Relaxed point defects in SnZrO4 (P2/c)

Each is one defect in a periodic cell, named by the atoms that it adds and removes. Nearby atoms may have rearranged, and its site needn't be the most stable one. Unless it was free, the lattice is the bulk crystal's, which may come from another functional.

One O vacancy (O63Sn16Zr16), relaxed in r2SCAN:
95
Lattice="9.7504 -5.733 -0.0609 -19.5009 0 0.1218 -9.5032 11.466 -10.4272" pbc="T T T"
O -15.48 10.915 -10.052
O -10.832 8.026 -9.952
O -5.966 7.997 -10.017
O -20.395 10.91 -9.996
O -10.6 10.947 -10.009
O -20.632 8.045 -9.905
O -15.792 8.008 -9.889
O -25.252 10.889 -9.946
Sn -14.425 6.727 -9.075
Sn -9.546 6.705 -9.106
Sn -4.652 6.743 -9.138
Zr -16.787 9.749 -9.136
Zr -11.915 9.728 -9.095
Zr -26.622 9.644 -9.004
Zr -21.731 9.645 -9.038
Sn -19.073 6.989 -8.896
O -8.5 5.051 -8.202
O -3.622 5.141 -8.217
O -13.13 8.018 -8.222
O -8.22 7.954 -8.239
O -18.194 5.061 -8.079
O -13.345 5.162 -8.136
O -22.873 8.02 -8.139
O -5.853 6.305 -7.491
O -10.895 3.471 -7.352
O -6.122 3.458 -7.409
O -1.166 3.477 -7.407
O -10.678 6.335 -7.42
O -15.586 6.357 -7.395
O -15.77 3.471 -7.321
O -20.478 6.296 -7.329
Zr -2.309 1.855 -6.574
Zr 2.591 1.862 -6.553
Zr -12.032 1.823 -6.484
Sn -14.475 4.766 -6.456
Sn -9.607 4.772 -6.481
Sn -4.757 4.766 -6.535
Zr -7.078 1.827 -6.367
Sn -19.36 4.772 -6.43
O -8.284 3.46 -5.651
O -3.452 3.488 -5.664
O -8.528 0.623 -5.561
O -3.659 0.621 -5.597
O 1.235 0.598 -5.612
O -13.172 3.494 -5.58
O -13.424 0.61 -5.543
O -18.046 3.484 -5.545
O -1.238 2.252 -4.807
O -10.735 5.126 -4.794
O -5.886 5.13 -4.841
O -15.637 5.174 -4.782
O -10.968 2.246 -4.73
O -15.834 2.267 -4.688
O -6.06 2.266 -4.736
O -20.481 5.116 -4.711
Sn -9.667 0.963 -3.861
Sn -4.741 0.961 -3.878
Sn 0.071 0.984 -3.93
Zr -7.264 3.948 -3.854
Sn -14.526 0.97 -3.837
Zr -21.864 3.879 -3.793
Zr -16.968 3.904 -3.81
Zr -12.078 3.871 -3.85
O -3.691 -0.609 -2.98
O 1.141 -0.587 -2.987
O -13.222 2.253 -2.956
O -8.344 2.26 -3.024
O -3.474 2.264 -3.015
O -13.467 -0.6 -2.909
O -8.571 -0.586 -2.919
O -18.112 2.268 -2.937
O 3.579 -2.226 -2.209
O -15.689 0.612 -2.16
O -10.788 0.641 -2.156
O -5.907 0.623 -2.209
O -1.058 0.633 -2.242
O -11.028 -2.228 -2.11
O -6.147 -2.228 -2.125
O -1.274 -2.222 -2.147
Zr -7.3 -3.897 -1.262
Zr -2.401 -3.859 -1.258
Zr 2.465 -3.876 -1.325
Zr 7.375 -3.873 -1.305
Sn -4.811 -0.948 -1.295
Sn -14.608 -0.943 -1.21
Sn -9.733 -0.945 -1.24
Sn 0.01 -0.912 -1.247
O 5.987 -5.114 -0.397
O 1.329 -2.251 -0.446
O -8.431 -2.237 -0.353
O -3.531 -2.22 -0.391
O -8.613 -5.119 -0.338
O -3.796 -5.087 -0.347
O 1.132 -5.142 -0.346
O -13.313 -2.222 -0.342
